Relaxed structures: P63/mmc Ti2AlN(0001) on P42/nmc HfO2(100)

10 cells of Ti2AlN(0001) on 4 of HfO2(100), with [1-100] along [001]; the film is strained by +0.0% and −4.2% in the plane and +1.3% along its normal. The learned potential PET-MAD placed the film on the substrate, for up to three pairs of terminations. DFT then relaxed up to 6 Å on each side of the interface, with the rest of the substrate held and the rest of the film rigid, and the same atoms of each slab alone.

The interface (20 Al, 44 Hf, 20 N, 88 O and 40 Ti atoms), relaxed in r2SCAN+rVV10:
212
Lattice="0 5.1523 0 -14.2569 0 0 0 0 44.8" pbc="T T F"
O -12.475 0.911 6.534
O -8.911 0.911 6.534
O -5.346 0.911 6.534
O -1.782 0.911 6.534
O -12.476 3.343 6.599
O -8.912 3.343 6.599
O -5.348 3.343 6.599
O -1.783 3.343 6.599
Hf -10.693 2.046 6.874
Hf -7.129 2.046 6.874
Hf -3.565 2.046 6.874
Hf -0.001 2.046 6.874
Hf -12.475 4.676 8.139
Hf -8.91 4.676 8.139
Hf -5.346 4.676 8.139
Hf -1.782 4.676 8.139
O -10.692 0.693 8.386
O -7.127 0.693 8.386
O -3.563 0.693 8.386
O 0.001 0.693 8.386
O -10.694 3.313 8.433
O -7.129 3.313 8.433
O -3.565 3.313 8.433
O -0.001 3.313 8.433
O -12.476 4.135 10.199
O -8.912 4.135 10.199
O -5.348 4.135 10.199
O -1.784 4.135 10.199
O -12.474 1.568 10.355
O -8.91 1.568 10.355
O -5.346 1.568 10.355
O -1.782 1.568 10.355
Hf -14.255 2.522 10.366
Hf -10.691 2.522 10.366
Hf -7.126 2.522 10.366
Hf -3.562 2.522 10.366
Hf -12.475 0 12.039
Hf -8.911 0 12.039
Hf -5.346 0 12.039
Hf -1.782 0 12.039
O -10.693 1.038 12.039
O -7.128 1.038 12.039
O -3.564 1.038 12.039
O 0 1.038 12.039
O -10.693 3.615 12.039
O -7.128 3.615 12.039
O -3.564 3.615 12.039
O 0 3.615 12.039
O -12.475 1.538 13.821
O -8.911 1.538 13.821
O -5.346 1.538 13.821
O -1.782 1.538 13.821
Hf -10.693 2.576 13.821
Hf -7.128 2.576 13.821
Hf -3.564 2.576 13.821
Hf 0 2.576 13.821
O -12.475 4.114 13.821
O -8.911 4.114 13.821
O -5.346 4.114 13.821
O -1.782 4.114 13.821
Hf -12.475 0 15.603
Hf -8.911 0 15.603
Hf -5.346 0 15.603
Hf -1.782 0 15.603
O -10.693 1.038 15.603
O -7.128 1.038 15.603
O -3.564 1.038 15.603
O 0 1.038 15.603
O -10.693 3.615 15.603
O -7.128 3.615 15.603
O -3.564 3.615 15.603
O 0 3.615 15.603
O -12.475 1.538 17.385
O -8.911 1.538 17.385
O -5.346 1.538 17.385
O -1.782 1.538 17.385
Hf -10.693 2.576 17.385
Hf -7.128 2.576 17.385
Hf -3.564 2.576 17.385
Hf 0 2.576 17.385
O -12.475 4.114 17.385
O -8.911 4.114 17.385
O -5.346 4.114 17.385
O -1.782 4.114 17.385
Hf -12.475 0 19.167
Hf -8.911 0 19.167
Hf -5.346 0 19.167
Hf -1.782 0 19.167
O -10.693 1.038 19.167
O -7.128 1.038 19.167
O -3.564 1.038 19.167
O 0 1.038 19.167
O -10.693 3.615 19.167
O -7.128 3.615 19.167
O -3.564 3.615 19.167
O 0 3.615 19.167
O -12.432 1.521 20.924
O -5.407 1.589 20.896
Hf -10.683 2.542 20.874
Hf -7.099 2.605 20.938
O -8.983 4.097 20.866
O -1.717 4.141 20.908
Hf -0.001 2.637 21.005
O -12.554 4.083 20.974
O -5.269 4.137 21.042
O -8.911 1.482 21.086
O -1.734 1.554 21.088
Hf -3.604 2.675 21.063
O -3.664 1.157 22.595
O -10.665 3.635 22.594
O -7.354 3.715 22.62
Hf -1.784 0.156 22.715
Hf -8.927 5.037 22.688
O -14.033 1.104 22.828
O -3.21 3.779 22.85
Hf -12.463 4.977 22.779
O -0.175 3.708 22.869
Hf -5.364 5.081 23.008
O -10.754 0.998 23.076
O -7.185 1.046 23.104
O -5.431 3.308 23.941
O -1.773 1.441 24.417
Hf -10.671 2.644 24.431
Hf -3.613 2.444 24.485
Hf -7.347 2.678 24.53
O -12.388 3.839 24.477
O -9.031 3.952 24.536
Hf -14.057 2.439 24.559
O -4.761 0.729 24.804
O -12.256 1.557 25.49
O -9.135 1.604 25.507
O -2.375 3.999 25.612
Ti -2.063 0.749 26.724
Ti -5.01 0.916 26.779
Ti -10.685 0.857 26.918
Ti -12.152 3.401 26.856
Ti -9.235 3.422 26.865
Ti -13.518 0.882 27.015
Ti -7.84 0.886 26.985
Ti -0.758 3.446 27.035
Ti -6.365 3.427 27.108
Ti -3.518 3.398 27.11
N -6.39 0.016 28.137
N -3.545 0.029 28.061
N -0.715 0.007 28.132
N -10.69 2.55 28.09
N -2.122 2.514 28.146
N -12.1 5.126 28.102
N -9.261 5.135 28.099
N -4.968 2.534 28.208
N -13.532 2.564 28.169
N -7.837 2.57 28.171
Ti -12.098 1.695 29.312
Ti -9.268 1.697 29.304
Ti -6.401 1.683 29.333
Ti -3.539 1.66 29.308
Ti -0.711 1.682 29.317
Ti -13.518 4.271 29.305
Ti -10.685 4.257 29.254
Ti -7.854 4.282 29.313
Ti -4.972 4.312 29.328
Ti -2.121 4.287 29.329
Al -13.532 0.806 31.57
Al -10.681 0.806 31.57
Al -7.829 0.806 31.57
Al -4.978 0.806 31.57
Al -2.126 0.806 31.57
Al -12.106 3.382 31.57
Al -9.255 3.382 31.57
Al -6.404 3.382 31.57
Al -3.552 3.382 31.57
Al -0.701 3.382 31.57
Ti -12.106 1.677 33.796
Ti -9.255 1.677 33.796
Ti -6.404 1.677 33.796
Ti -3.552 1.677 33.796
Ti -0.701 1.677 33.796
Ti -13.532 4.253 33.796
Ti -10.681 4.253 33.796
Ti -7.829 4.253 33.796
Ti -4.978 4.253 33.796
Ti -2.127 4.253 33.796
N -13.532 2.546 34.982
N -10.681 2.546 34.982
N -7.83 2.546 34.982
N -4.978 2.546 34.982
N -2.127 2.546 34.982
N -12.107 5.122 34.982
N -9.255 5.122 34.982
N -6.404 5.122 34.982
N -3.553 5.122 34.982
N -0.701 5.122 34.982
Ti -13.531 0.836 36.169
Ti -10.68 0.836 36.169
Ti -7.829 0.836 36.169
Ti -4.977 0.836 36.169
Ti -2.126 0.836 36.169
Ti -12.106 3.412 36.169
Ti -9.254 3.412 36.169
Ti -6.403 3.412 36.169
Ti -3.552 3.412 36.169
Ti -0.7 3.412 36.169
Al -12.106 1.717 38.414
Al -9.254 1.717 38.414
Al -6.403 1.717 38.414
Al -3.552 1.717 38.414
Al -0.7 1.717 38.414
Al -13.531 4.293 38.414
Al -10.68 4.293 38.414
Al -7.829 4.293 38.414
Al -4.977 4.293 38.414
Al -2.126 4.293 38.414

The strained slab of P63/mmc Ti2AlN(0001) alone (20 Al, 20 N and 40 Ti atoms), relaxed in r2SCAN+rVV10:
80
Lattice="0 5.1523 0 -14.2569 0 0 0 0 25.6" pbc="T T F"
Ti -13.495 1.005 7.079
Ti -10.644 1.005 7.079
Ti -7.793 1.005 7.079
Ti -4.941 1.005 7.079
Ti -2.09 1.005 7.079
Ti -12.07 3.581 7.079
Ti -9.218 3.581 7.079
Ti -6.367 3.581 7.079
Ti -3.515 3.581 7.079
Ti -0.664 3.581 7.079
N -12.07 0.141 8.236
N -9.218 0.141 8.236
N -6.367 0.141 8.236
N -3.515 0.141 8.236
N -0.664 0.141 8.236
N -13.495 2.717 8.236
N -10.644 2.717 8.236
N -7.793 2.717 8.236
N -4.941 2.717 8.236
N -2.09 2.717 8.236
Ti -12.07 1.855 9.422
Ti -9.218 1.855 9.422
Ti -6.367 1.855 9.422
Ti -3.515 1.855 9.422
Ti -0.664 1.855 9.422
Ti -13.495 4.431 9.422
Ti -10.644 4.431 9.422
Ti -7.793 4.431 9.422
Ti -4.941 4.431 9.422
Ti -2.09 4.431 9.422
Al -13.495 0.969 11.68
Al -10.644 0.969 11.68
Al -7.792 0.969 11.68
Al -4.941 0.969 11.68
Al -2.09 0.969 11.68
Al -12.069 3.545 11.68
Al -9.218 3.545 11.68
Al -6.367 3.545 11.68
Al -3.515 3.545 11.68
Al -0.664 3.545 11.68
Ti -12.069 1.84 13.906
Ti -9.218 1.84 13.906
Ti -6.367 1.84 13.906
Ti -3.515 1.84 13.906
Ti -0.664 1.84 13.906
Ti -13.495 4.416 13.906
Ti -10.644 4.416 13.906
Ti -7.792 4.416 13.906
Ti -4.941 4.416 13.906
Ti -2.09 4.416 13.906
N -12.07 0.133 15.092
N -9.219 0.133 15.092
N -6.367 0.133 15.092
N -3.516 0.133 15.092
N -0.664 0.133 15.092
N -13.496 2.709 15.092
N -10.644 2.709 15.092
N -7.793 2.709 15.092
N -4.941 2.709 15.092
N -2.09 2.709 15.092
Ti -13.494 0.999 16.279
Ti -10.643 0.999 16.279
Ti -7.792 0.999 16.279
Ti -4.94 0.999 16.279
Ti -2.089 0.999 16.279
Ti -12.069 3.575 16.279
Ti -9.217 3.575 16.279
Ti -6.366 3.575 16.279
Ti -3.515 3.575 16.279
Ti -0.663 3.575 16.279
Al -12.069 1.88 18.524
Al -9.217 1.88 18.524
Al -6.366 1.88 18.524
Al -3.515 1.88 18.524
Al -0.663 1.88 18.524
Al -13.495 4.456 18.524
Al -10.643 4.456 18.524
Al -7.792 4.456 18.524
Al -4.94 4.456 18.524
Al -2.089 4.456 18.524
